Relaxed structures from a DFT study of a vacancy of Se beside a vacancy of Se in the same plane in free-standing monolayer InSe

They can include metastable forms and reference structures, such as a clean host or a free molecule. Learned potentials proposed many of the starting structures, and made any amorphous part.

A slab (In72Se70, charge +2), relaxed in r2SCAN+rVV10:
142
Lattice="24.0428 0 0 -12.0214 20.8217 0 0 0 21" pbc="T T F"
Se -0.001 2.292 7.644
Se -2.024 5.747 7.829
Se 4.044 2.288 7.89
Se 20.055 2.288 7.896
Se 2.042 5.775 7.858
Se 17.978 5.767 7.905
Se -4.023 9.321 7.895
Se 0.003 9.344 7.859
Se -2.004 12.768 7.947
Se -9.997 19.632 7.929
Se -5.982 19.649 7.932
Se 5.997 19.647 7.944
Se 9.98 19.613 7.904
Se 8.024 2.315 7.989
Se 12.03 2.32 8.007
Se 16.035 2.308 7.976
Se 6.016 5.781 7.98
Se 10.013 5.777 8.016
Se 14.012 5.777 8.005
Se 4.01 9.249 7.979
Se 8.009 9.239 8.011
Se 12.011 9.239 8.013
Se 16.012 9.252 7.987
Se -6.02 12.739 7.974
Se 2.011 12.746 7.972
Se 6.007 12.71 7.999
Se 10.008 12.701 8.003
Se 14.019 12.709 7.992
Se -8.01 16.186 7.963
Se -4.001 16.207 7.969
Se 0.008 16.214 7.975
Se 4.009 16.195 7.988
Se 8.005 16.169 7.983
Se 12.017 16.159 7.954
Se -1.99 19.673 7.978
Se 2.006 19.67 7.98
In -0.011 6.974 8.929
In 24.019 0.036 9.005
In 1.952 3.395 9.006
In 20.019 6.957 8.992
In -1.936 3.413 9.105
In 18.066 3.447 9.187
In 6.008 3.458 9.232
In 4.011 6.932 9.223
In 2.016 10.438 9.219
In 18.005 10.434 9.233
In -2.007 10.457 9.177
In -4.013 13.904 9.243
In 0.005 13.909 9.243
In 10.021 17.314 9.229
In 14.015 17.317 9.221
In -6.009 17.353 9.239
In -7.981 20.801 9.182
In -4 20.812 9.247
In 4.013 20.809 9.249
In 7.998 20.797 9.195
In 12.029 -0.001 9.27
In 10.023 3.462 9.287
In 14.038 3.46 9.278
In 8.014 6.932 9.287
In 12.011 6.932 9.295
In 16.008 6.941 9.251
In 6.015 10.407 9.279
In 10.01 10.397 9.292
In 14.005 10.407 9.279
In 4.017 13.891 9.267
In 8.011 13.865 9.277
In 12.012 13.86 9.266
In 16.013 13.885 9.258
In 6.013 17.35 9.256
In -1.998 17.363 9.254
In 2.01 17.362 9.263
In 0.308 7.174 11.699
In -1.323 2.708 11.786
In 1.811 3.363 11.82
In 19.679 7.181 11.763
In 12.01 20.799 11.855
In 16.067 0.009 12.035
In 5.939 3.453 12.018
In 18.215 3.459 11.967
In 3.981 6.899 12.02
In 16.006 6.935 12.048
In 2.022 10.448 12.015
In -2.009 10.451 11.962
In 17.986 10.46 12.029
In -4.01 13.907 12.028
In 0 13.91 12.029
In 16.006 13.899 12.047
In 10.036 17.317 12.016
In 13.999 17.325 12.005
In -6.02 17.366 12.027
In -2.001 17.369 12.041
In 6.029 17.368 12.045
In -8.01 20.818 11.96
In -4.015 20.819 12.034
In 8.05 20.808 11.986
In 12.036 0.004 12.055
In 10.011 3.458 12.075
In 14.089 3.454 12.064
In 7.992 6.922 12.076
In 12.011 6.926 12.083
In 6.002 10.392 12.068
In 10.005 10.392 12.081
In 14.006 10.404 12.067
In 4.018 13.896 12.054
In 8.011 13.869 12.066
In 12.012 13.858 12.055
In 2.017 17.372 12.05
Se 20.399 2.391 13.12
Se 3.803 2.329 13.202
Se 1.81 5.663 13.177
Se -10.082 19.728 13.196
Se 10.083 19.687 13.247
Se 7.948 2.314 13.308
Se 12.055 2.32 13.331
Se 16.189 2.346 13.277
Se 5.937 5.751 13.323
Se 14.052 5.771 13.346
Se 18.127 5.779 13.276
Se -3.986 9.247 13.27
Se -0.036 9.208 13.254
Se 3.954 9.203 13.307
Se 16.042 9.244 13.325
Se -6.01 12.741 13.316
Se -2.004 12.714 13.29
Se 1.99 12.722 13.314
Se 5.997 12.708 13.339
Se 10.012 12.713 13.345
Se 14.026 12.72 13.336
Se -8.032 16.225 13.31
Se -4.016 16.211 13.31
Se 0.004 16.207 13.319
Se 4.024 16.212 13.325
Se 8.03 16.206 13.319
Se 12.024 16.187 13.321
Se -6.05 19.688 13.301
Se -2.008 19.681 13.322
Se 2.04 19.69 13.325
Se 6.071 19.704 13.315
Se 9.998 5.77 13.356
Se 7.989 9.231 13.355
Se 12.018 9.24 13.356

A slab (In72Se70), relaxed in r2SCAN+rVV10:
142
Lattice="24.0428 0 0 -12.0214 20.8217 0 0 0 21" pbc="T T F"
Se 0.037 2.3 7.639
Se -1.978 5.799 7.656
Se 4.036 2.288 7.887
Se 20.046 2.295 7.856
Se 2.003 5.769 7.869
Se 18.035 5.773 7.915
Se -3.995 9.266 7.923
Se 0.008 9.258 7.889
Se -1.987 12.745 7.937
Se -9.988 19.64 7.926
Se -5.969 19.641 7.938
Se 10.021 19.636 7.911
Se 8.032 2.307 7.992
Se 12.037 2.312 8.009
Se 16.038 2.302 7.96
Se 6.013 5.778 7.989
Se 10.024 5.778 8.035
Se 14.037 5.779 8.015
Se 4.018 9.228 7.989
Se 8.017 9.236 8.039
Se 12.022 9.239 8.038
Se 16.028 9.245 7.984
Se -6.001 12.72 7.984
Se 2.022 12.714 7.99
Se 6.024 12.7 8.035
Se 10.022 12.7 8.038
Se 14.031 12.706 8.02
Se -7.999 16.177 7.984
Se -3.985 16.19 7.982
Se 0.026 16.195 7.987
Se 4.029 16.177 8.009
Se 8.032 16.173 8.015
Se 12.03 16.164 7.983
Se 6.02 19.645 7.958
Se -1.975 19.659 7.987
Se 2.022 19.656 7.988
In -1.916 3.507 8.96
In 0.008 0.084 9.051
In 1.966 3.423 9.094
In -3.91 6.887 9.07
In -0.038 6.909 9.131
In 20.056 0.011 9.178
In 5.991 3.447 9.228
In 18.077 3.454 9.176
In 3.959 6.894 9.232
In -5.99 10.393 9.233
In -1.973 10.418 9.187
In 1.986 10.376 9.227
In -3.983 13.871 9.246
In 0.011 13.873 9.248
In -10.01 17.345 9.234
In -5.992 17.347 9.246
In 10.043 17.355 9.25
In -7.977 20.814 9.186
In -3.992 20.806 9.249
In 4.032 20.815 9.245
In 10.025 3.454 9.289
In 14.055 3.456 9.272
In 8 6.915 9.301
In 12.035 6.922 9.308
In 16.07 6.928 9.251
In 5.997 10.379 9.302
In 10.017 10.389 9.318
In 14.039 10.392 9.293
In -7.998 13.871 9.275
In 4.012 13.863 9.289
In 8.021 13.867 9.308
In 12.03 13.868 9.293
In -1.981 17.345 9.261
In 2.025 17.346 9.271
In 6.029 17.351 9.271
In 0.023 20.813 9.271
In -1.599 3.548 11.804
In 0.048 0.315 11.867
In 1.6 3.239 11.882
In -0.457 6.646 11.908
In -3.665 6.811 11.883
In 4.018 0.005 11.967
In 16.092 0.017 12.03
In 20.129 0.081 11.959
In 5.89 3.445 12.011
In 18.191 3.479 11.956
In 3.822 6.819 12.018
In 16.156 6.921 12.037
In 1.932 10.288 12.009
In -5.966 10.354 12.015
In -1.976 10.392 11.97
In -3.981 13.862 12.031
In 0.01 13.859 12.035
In -1.983 17.346 12.047
In -10.034 17.388 12.016
In -6.001 17.355 12.031
In 10.079 17.425 12.035
In -4.006 20.814 12.035
In 12.055 -0.002 12.056
In 10.004 3.452 12.074
In 14.097 3.46 12.057
In 7.959 6.899 12.088
In 12.054 6.914 12.095
In 5.963 10.351 12.088
In 10.009 10.382 12.104
In 14.05 10.384 12.079
In 3.998 13.845 12.074
In -7.995 13.874 12.061
In 8.023 13.885 12.095
In 12.03 13.878 12.079
In 2.035 17.353 12.056
In 6.051 17.38 12.057
Se 20.365 2.466 13.122
Se 1.699 5.598 13.118
Se 3.782 2.323 13.186
Se 18.286 5.79 13.201
Se -0.089 9.021 13.179
Se -3.93 9.121 13.195
Se -10.093 19.78 13.183
Se 10.162 19.83 13.202
Se 7.939 2.313 13.293
Se 12.059 2.319 13.322
Se 16.177 2.345 13.278
Se 5.893 5.743 13.3
Se 10.01 5.767 13.345
Se 14.126 5.778 13.318
Se 3.928 9.146 13.301
Se 16.083 9.223 13.325
Se 1.979 12.629 13.293
Se -5.976 12.679 13.299
Se -1.987 12.679 13.3
Se 6.007 12.693 13.345
Se 14.046 12.713 13.34
Se -8.024 16.222 13.3
Se -3.999 16.183 13.304
Se 0.025 16.179 13.315
Se 4.044 16.191 13.323
Se 8.073 16.246 13.319
Se 12.039 16.219 13.325
Se -6.03 19.676 13.299
Se -1.99 19.669 13.315
Se 2.064 19.681 13.317
Se 6.121 19.736 13.283
Se 7.987 9.218 13.361
Se 12.04 9.235 13.361
Se 10.028 12.715 13.361

A slab (In72Se70, net moment 2 μB), relaxed in r2SCAN+rVV10:
142
Lattice="24.0428 0 0 -12.0214 20.8217 0 0 0 21" pbc="T T F"
Se -2.061 5.857 7.684
Se -0.086 2.37 7.823
Se 17.926 5.775 7.799
Se -4.042 9.357 7.757
Se 4.029 2.279 7.919
Se 8.015 2.3 7.948
Se 16.003 2.319 7.925
Se 20.009 2.37 7.852
Se 1.988 5.78 7.896
Se 13.957 5.787 7.915
Se 0.004 9.262 7.864
Se 15.979 9.284 7.894
Se -1.991 12.744 7.901
Se -6.034 12.757 7.914
Se 13.994 12.756 7.949
Se -8.015 16.208 7.944
Se -3.987 16.191 7.934
Se -5.974 19.643 7.92
Se -9.989 19.671 7.927
Se -1.979 19.653 7.949
Se 9.997 19.687 7.939
Se 12.008 2.308 7.951
Se 5.987 5.779 7.952
Se 9.976 5.783 7.956
Se 3.999 9.235 7.974
Se 7.985 9.26 7.985
Se 11.976 9.272 7.954
Se 2.021 12.714 7.968
Se 6.01 12.726 8.007
Se 9.992 12.746 7.989
Se 0.027 16.19 7.952
Se 4.033 16.201 7.991
Se 8.021 16.218 7.999
Se 12.004 16.22 7.963
Se 2.019 19.661 7.954
Se 6.026 19.692 7.963
In 19.962 7.004 8.963
In 0.001 0.074 9.087
In 1.956 3.437 9.072
In -2.063 3.612 9.144
In -0.1 6.924 9.101
In 15.986 6.954 9.141
In -2.025 10.399 9.114
In 18.02 10.417 9.139
In 16.031 0.022 9.224
In 20.034 0.105 9.19
In 6.011 3.462 9.212
In 10.01 3.467 9.228
In 14.013 3.482 9.209
In 18.019 3.507 9.161
In 3.966 6.912 9.228
In 7.981 6.938 9.242
In 11.981 6.951 9.219
In 1.969 10.384 9.218
In 13.994 10.43 9.205
In -4.002 13.868 9.19
In 0.003 13.871 9.217
In 12.003 13.907 9.245
In 16.017 13.891 9.217
In -5.99 17.339 9.211
In -1.984 17.337 9.221
In -10.018 17.36 9.217
In 2.015 17.356 9.243
In -7.966 20.793 9.208
In -3.986 20.804 9.217
In 0.018 20.818 9.229
In 5.981 10.405 9.27
In 9.988 10.425 9.253
In 4 13.886 9.268
In 8.002 13.907 9.28
In 6.02 17.392 9.263
In 10.021 17.395 9.255
In -2.237 4.465 11.839
In 19.993 6.805 11.772
In 0.221 0.3 11.904
In 1.843 3.128 11.888
In -0.181 6.594 11.902
In 15.973 6.963 11.925
In -2.01 10.294 11.899
In 18.043 10.346 11.927
In 16.079 0.032 12.007
In 20.167 0.248 11.967
In 5.997 3.444 11.995
In 10.016 3.461 12.014
In 14.038 3.483 11.995
In 18.06 3.524 11.957
In 3.915 6.808 12.014
In 7.97 6.928 12.028
In 11.981 6.949 12.003
In 1.928 10.277 12.002
In 9.982 10.427 12.038
In 13.995 10.433 11.989
In -3.983 13.816 11.974
In 0.002 13.824 12
In -8.005 13.862 12.002
In 12.005 13.92 12.032
In -5.969 17.308 11.997
In -1.971 17.315 12.007
In 2.029 17.346 12.028
In -10.004 17.362 11.999
In 6.058 17.441 12.047
In 10.076 17.499 12.04
In -7.919 20.761 11.991
In -3.963 20.791 12.003
In 0.043 20.812 12.014
In 5.956 10.377 12.056
In 3.992 13.866 12.053
In 8.01 13.935 12.067
Se 20.263 2.635 13.149
Se -3.998 9.085 13.132
Se 3.973 2.26 13.224
Se 1.877 5.492 13.152
Se 17.979 5.842 13.198
Se -0.094 8.976 13.158
Se 16.013 9.262 13.221
Se -1.996 12.598 13.224
Se -5.995 12.658 13.233
Se -9.989 19.707 13.231
Se 6.149 19.812 13.247
Se 10.201 19.93 13.173
Se 8.006 2.287 13.274
Se 12.038 2.313 13.276
Se 16.072 2.352 13.261
Se 5.967 5.739 13.292
Se 9.988 5.776 13.288
Se 14.001 5.803 13.255
Se 3.938 9.144 13.282
Se 7.984 9.24 13.311
Se 12.003 9.265 13.281
Se 1.981 12.624 13.271
Se 6.005 12.716 13.316
Se 10.012 12.748 13.316
Se 14.015 12.741 13.28
Se -3.973 16.128 13.264
Se 0.027 16.145 13.281
Se -7.997 16.188 13.269
Se 4.051 16.215 13.297
Se 12.033 16.25 13.3
Se 8.072 16.292 13.308
Se -5.945 19.612 13.292
Se -1.96 19.636 13.279
Se 2.06 19.671 13.289

A slab (In72Se70), relaxed in r2SCAN+rVV10:
142
Lattice="24.0428 0 0 -12.0214 20.8217 0 0 0 21" pbc="T T F"
Se -2.02 5.802 7.634
Se 0.029 2.284 7.774
Se 4.02 2.286 7.897
Se 16.007 2.315 7.95
Se 20.016 2.334 7.872
Se 1.997 5.736 7.889
Se 17.977 5.784 7.904
Se -4.021 9.275 7.925
Se 0.002 9.28 7.892
Se -1.995 12.748 7.937
Se -5.976 19.645 7.944
Se -9.995 19.658 7.918
Se 10.036 19.674 7.916
Se 8.021 2.309 7.98
Se 12.015 2.319 7.997
Se 5.982 5.782 8.002
Se 9.988 5.79 8.023
Se 13.993 5.794 7.997
Se 4.003 9.225 8.015
Se 7.993 9.251 8.04
Se 11.99 9.262 8.026
Se 15.993 9.271 7.967
Se -6.016 12.729 7.974
Se 2.018 12.722 7.998
Se 6.013 12.716 8.048
Se 10.001 12.728 8.039
Se 14.006 12.735 8.01
Se -8.005 16.186 7.977
Se -3.988 16.191 7.974
Se 0.023 16.197 7.988
Se 4.028 16.194 8.015
Se 8.028 16.203 8.032
Se 12.012 16.2 7.994
Se -1.979 19.661 7.982
Se 2.017 19.664 7.987
Se 6.021 19.674 7.973
In -1.926 3.497 8.985
In -3.962 6.884 9.033
In -0.065 6.898 9.021
In 0.023 0.028 9.215
In 16.042 0.011 9.246
In 20.075 0.036 9.178
In 1.991 3.41 9.215
In 5.977 3.437 9.226
In 18.03 3.468 9.184
In 16.012 6.957 9.233
In -1.995 10.426 9.177
In 1.986 10.393 9.241
In 18.015 10.409 9.223
In -3.998 13.878 9.239
In -10.01 17.376 9.23
In -5.998 17.351 9.242
In -7.995 20.811 9.199
In -3.998 20.811 9.244
In 12.035 0 9.264
In 10.004 3.464 9.277
In 14.024 3.472 9.259
In 3.934 6.886 9.256
In 7.972 6.928 9.3
In 11.993 6.944 9.293
In 5.984 10.395 9.315
In 9.991 10.416 9.314
In 14.002 10.423 9.279
In -8.016 13.887 9.266
In 0.003 13.881 9.25
In 4.005 13.885 9.298
In 8.009 13.897 9.319
In 12.009 13.904 9.292
In -1.989 17.349 9.257
In 2.019 17.357 9.273
In 6.024 17.377 9.283
In 10.035 17.41 9.266
In -2.186 4.236 11.716
In -0.24 6.752 11.828
In -3.872 6.852 11.867
In 12.052 0.003 12.049
In 16.083 0.03 12.03
In 20.17 0.167 11.957
In 0.157 0.452 12.007
In 1.606 3.059 11.993
In 5.916 3.431 12.008
In 14.046 3.478 12.045
In 18.064 3.509 11.97
In 3.806 6.781 12.046
In 16.046 6.967 12.018
In 1.949 10.319 12.025
In -1.99 10.393 11.955
In 18.028 10.377 12.005
In -3.991 13.859 12.025
In 0.006 13.862 12.037
In -5.994 17.344 12.027
In -1.983 17.344 12.042
In -10.02 17.407 12.013
In -7.983 20.803 11.989
In -3.994 20.812 12.03
In 9.992 3.461 12.061
In 7.933 6.917 12.086
In 11.998 6.941 12.078
In 5.95 10.366 12.101
In 9.98 10.417 12.1
In 14.004 10.427 12.065
In -8.009 13.884 12.051
In 4 13.875 12.084
In 8.015 13.928 12.105
In 12.006 13.924 12.077
In 2.033 17.36 12.058
In 6.059 17.426 12.068
In 10.087 17.522 12.055
Se 20.28 2.583 13.118
Se 3.881 2.296 13.232
Se 1.678 5.519 13.154
Se 18.134 5.831 13.22
Se -0.092 9.038 13.191
Se -3.961 9.128 13.179
Se -10.032 19.737 13.24
Se 10.179 19.925 13.232
Se 7.961 2.308 13.296
Se 12.035 2.324 13.318
Se 16.099 2.354 13.298
Se 5.889 5.735 13.308
Se 9.978 5.777 13.338
Se 14.054 5.797 13.312
Se 3.915 9.133 13.309
Se 12.008 9.259 13.35
Se 16.032 9.26 13.316
Se 1.979 12.649 13.307
Se -5.988 12.684 13.296
Se -1.995 12.666 13.294
Se 14.021 12.745 13.332
Se -8.015 16.213 13.295
Se -3.99 16.17 13.302
Se 0.024 16.178 13.315
Se 4.049 16.22 13.329
Se 8.08 16.292 13.323
Se 12.033 16.259 13.322
Se -5.993 19.654 13.301
Se -1.98 19.662 13.312
Se 2.059 19.688 13.316
Se 6.141 19.798 13.269
Se 7.973 9.233 13.366
Se 6 12.712 13.352
Se 10.014 12.744 13.364

A slab (In72Se70, charge +1, net moment 1 μB), relaxed in r2SCAN+rVV10:
142
Lattice="24.0428 0 0 -12.0214 20.8217 0 0 0 21" pbc="T T F"
Se 0.015 2.275 7.621
Se -2.012 5.76 7.762
Se 4.048 2.292 7.877
Se 20.052 2.264 7.862
Se 1.999 5.78 7.914
Se 18.021 5.771 7.937
Se -3.997 9.308 7.94
Se -0.007 9.314 7.928
Se -9.988 19.621 7.921
Se 9.988 19.593 7.898
Se -5.973 19.653 7.935
Se 8.028 2.323 8.004
Se 12.04 2.327 8.023
Se 16.043 2.307 7.975
Se 5.999 5.787 8.015
Se 14.036 5.782 8.032
Se 4.006 9.235 8.003
Se 8.01 9.23 8.047
Se 12.021 9.231 8.044
Se 16.029 9.242 7.996
Se -6.005 12.736 7.984
Se 2.011 12.737 7.99
Se 6.007 12.693 8.03
Se 10.013 12.684 8.029
Se 14.031 12.696 8.014
Se -1.995 12.776 7.951
Se 12.025 16.141 7.964
Se -8.001 16.178 7.97
Se -3.992 16.212 7.98
Se 0.018 16.217 7.993
Se 4.015 16.184 8.006
Se 8.01 16.15 7.998
Se 6.003 19.634 7.953
Se -1.981 19.681 7.99
Se 2.015 19.672 7.993
Se 10.018 5.784 8.053
In -0.018 0.035 8.994
In -1.937 3.447 9.022
In 1.952 3.383 9.019
In -3.971 6.937 9.071
In -0.056 6.947 9.059
In 18.088 3.437 9.185
In 5.997 3.455 9.245
In -6.016 10.422 9.247
In 2.007 10.422 9.246
In -2 10.475 9.227
In 10.029 17.304 9.235
In 14.023 17.313 9.223
In -6.004 17.356 9.242
In -7.981 20.811 9.171
In 8.014 20.796 9.187
In 12.04 0.005 9.281
In 10.029 3.461 9.307
In 14.058 3.461 9.292
In 3.974 6.92 9.267
In 8.002 6.921 9.323
In 12.032 6.923 9.328
In 16.051 6.935 9.279
In 6 10.384 9.309
In 10.016 10.381 9.323
In 14.033 10.388 9.299
In 8.013 13.848 9.3
In 12.023 13.846 9.283
In -8.01 13.876 9.271
In -3.999 13.903 9.252
In 0.007 13.905 9.259
In 4.01 13.877 9.29
In 6.021 17.34 9.267
In -1.991 17.368 9.265
In 2.02 17.363 9.276
In -3.996 20.818 9.255
In 4.026 20.815 9.254
In -1.365 2.807 11.726
In -0.007 0.044 11.835
In 1.742 3.345 11.822
In 4.006 0.018 11.95
In -0.402 6.935 11.87
In -3.698 6.982 11.889
In 8.008 0.011 12.041
In 16.09 0.029 12.039
In 5.909 3.463 12.03
In 18.264 3.476 11.959
In -5.997 10.411 12.031
In 1.975 10.389 12.028
In -1.998 10.499 12.01
In -4.003 13.915 12.039
In 0.01 13.915 12.046
In 10.051 17.32 12.02
In 14.004 17.334 12.006
In -6.019 17.379 12.028
In 8.07 20.809 11.976
In 12.05 0.018 12.067
In 10.016 3.462 12.093
In 14.121 3.468 12.078
In 3.829 6.87 12.053
In 7.959 6.907 12.111
In 12.059 6.913 12.116
In 16.164 6.924 12.065
In 5.973 10.359 12.097
In 10.011 10.371 12.109
In 14.047 10.377 12.087
In 12.027 13.844 12.07
In -8.01 13.885 12.058
In 4.003 13.874 12.075
In 8.012 13.852 12.086
In -1.993 17.381 12.051
In 2.033 17.382 12.061
In 6.037 17.36 12.054
Se 20.424 2.379 13.116
Se 1.615 5.659 13.1
Se 3.771 2.339 13.199
Se 18.336 5.803 13.191
Se -3.95 9.231 13.246
Se -0.064 9.182 13.23
Se -10.089 19.745 13.175
Se 10.109 19.696 13.228
Se 7.939 2.327 13.312
Se 12.073 2.334 13.339
Se 16.227 2.362 13.277
Se 5.873 5.755 13.326
Se 14.136 5.783 13.345
Se 3.923 9.181 13.331
Se 16.087 9.232 13.341
Se -5.989 12.726 13.315
Se 1.982 12.699 13.323
Se 14.047 12.707 13.342
Se -1.998 12.77 13.328
Se -8.027 16.227 13.307
Se -4.016 16.231 13.312
Se 0.018 16.226 13.326
Se 4.032 16.205 13.334
Se 8.045 16.201 13.324
Se 12.036 16.181 13.323
Se -6.056 19.703 13.296
Se -2.001 19.697 13.327
Se 2.061 19.706 13.329
Se 6.09 19.702 13.308
Se 10.007 5.774 13.366
Se 7.985 9.223 13.379
Se 12.041 9.235 13.376
Se 5.994 12.692 13.352
Se 10.022 12.703 13.361

A slab (In72Se70, charge +1, net moment 1 μB), relaxed in r2SCAN+rVV10:
142
Lattice="24.0428 0 0 -12.0214 20.8217 0 0 0 21" pbc="T T F"
Se -2.037 5.809 7.622
Se -0.029 2.311 7.766
Se 4.051 2.268 7.924
Se 19.999 2.342 7.864
Se 1.996 5.774 7.912
Se 17.957 5.786 7.903
Se -4.031 9.289 7.929
Se -0.004 9.292 7.888
Se -2 12.753 7.943
Se -9.972 19.639 7.947
Se 9.999 19.653 7.94
Se 8.024 2.304 7.992
Se 12.012 2.316 8.005
Se 15.995 2.312 7.952
Se 5.988 5.782 8.005
Se 9.986 5.787 8.029
Se 13.983 5.793 7.999
Se 4.001 9.234 8.015
Se 7.989 9.252 8.046
Se 11.984 9.261 8.029
Se 15.984 9.275 7.968
Se -6.021 12.734 7.978
Se 2.014 12.722 8.006
Se 9.996 12.726 8.044
Se 14.002 12.735 8.016
Se -8.005 16.185 7.989
Se -3.989 16.189 7.986
Se 0.02 16.197 7.994
Se 4.024 16.194 8.024
Se 8.016 16.196 8.031
Se 12.01 16.192 7.999
Se -5.967 19.637 7.956
Se -1.979 19.658 7.994
Se 2.011 19.662 7.993
Se 6.01 19.672 7.975
Se 6.007 12.716 8.052
In -1.995 3.534 9.021
In -0.105 6.926 9.017
In 20.055 6.898 9.01
In 0.01 0.028 9.078
In 1.98 3.411 9.062
In 20.032 0.054 9.188
In 6.015 3.456 9.247
In 18.006 3.473 9.185
In 15.992 6.964 9.237
In -2.002 10.436 9.182
In 1.983 10.398 9.249
In 17.998 10.417 9.229
In -7.961 20.786 9.231
In 12.036 -0.001 9.276
In 16.029 0.01 9.254
In 10.012 3.466 9.289
In 14.016 3.474 9.266
In 3.968 6.915 9.268
In 7.983 6.935 9.309
In 11.99 6.946 9.299
In 5.985 10.401 9.322
In 9.989 10.414 9.321
In 13.993 10.421 9.285
In -4.003 13.876 9.25
In 0 13.883 9.26
In 4.002 13.886 9.308
In 8.002 13.89 9.326
In 12.004 13.889 9.3
In 16.023 13.878 9.276
In -5.992 17.339 9.259
In -1.986 17.346 9.269
In 14.029 17.332 9.253
In 2.014 17.356 9.283
In 6.017 17.375 9.291
In 10.021 17.364 9.28
In -3.987 20.806 9.261
In -2.272 4.351 11.725
In -0.233 6.77 11.821
In 0.185 0.249 11.896
In 1.802 3.12 11.87
In -3.968 6.903 11.853
In 16.081 0.029 12.039
In 20.153 0.186 11.961
In 5.972 3.446 12.03
In 18.045 3.517 11.975
In 16.015 6.975 12.022
In 1.946 10.322 12.034
In -1.994 10.393 11.96
In 18.006 10.391 12.012
In -3.991 13.852 12.036
In 0.004 13.861 12.046
In -5.983 17.328 12.045
In -10.014 17.353 12.036
In -7.94 20.774 12.015
In -3.976 20.805 12.049
In 12.059 0 12.062
In 10.006 3.462 12.075
In 14.043 3.479 12.053
In 3.852 6.813 12.055
In 7.947 6.924 12.097
In 11.993 6.943 12.086
In 5.952 10.371 12.111
In 9.978 10.414 12.108
In 13.994 10.424 12.072
In -8.012 13.873 12.064
In 3.998 13.875 12.094
In 8.008 13.918 12.115
In 12.001 13.906 12.088
In -1.976 17.337 12.056
In 2.031 17.359 12.068
In 6.055 17.426 12.077
In 10.069 17.465 12.066
Se 20.281 2.606 13.114
Se 1.698 5.501 13.106
Se 3.91 2.285 13.236
Se 18.1 5.835 13.234
Se -0.097 9.029 13.2
Se -3.976 9.145 13.188
Se -10.014 19.717 13.247
Se 10.184 19.907 13.192
Se 7.978 2.299 13.322
Se 12.039 2.32 13.333
Se 16.097 2.353 13.308
Se 5.902 5.739 13.331
Se 14.042 5.796 13.324
Se 3.912 9.141 13.328
Se 16.022 9.263 13.326
Se 1.977 12.646 13.316
Se -5.992 12.687 13.313
Se -1.994 12.659 13.304
Se 14.017 12.741 13.345
Se -8.006 16.203 13.321
Se -3.983 16.161 13.319
Se 0.027 16.173 13.33
Se 4.049 16.221 13.339
Se 12.028 16.244 13.344
Se 8.066 16.281 13.344
Se -5.972 19.639 13.332
Se -1.97 19.656 13.329
Se 2.064 19.685 13.329
Se 6.148 19.802 13.278
Se 9.979 5.776 13.352
Se 7.97 9.234 13.378
Se 12.002 9.258 13.361
Se 5.995 12.711 13.366
Se 10.007 12.74 13.375
